Relaxed crystal structures

Co3ZnGe4 (R-3m), relaxed in r2SCAN:
{"group": "R-3m", "cell": {"a": 3.995, "c": 23.914}, "sites": [["Zn", "3a", 0, 0, 0], ["Co", "3b", 0, 0, 0.5], ["Co", "6c", 0, 0, 0.3002], ["Ge", "6c", 0, 0, 0.2001], ["Ge", "6c", 0, 0, 0.4001]]}

Co2CuBeSi4 (R-3m), relaxed in r2SCAN:
{"group": "R-3m", "cell": {"a": 3.756, "c": 23.606}, "sites": [["Be", "3a", 0, 0, 0], ["Cu", "3b", 0, 0, 0.5], ["Co", "6c", 0, 0, 0.3008], ["Si", "6c", 0, 0, 0.207], ["Si", "6c", 0, 0, 0.3972]]}
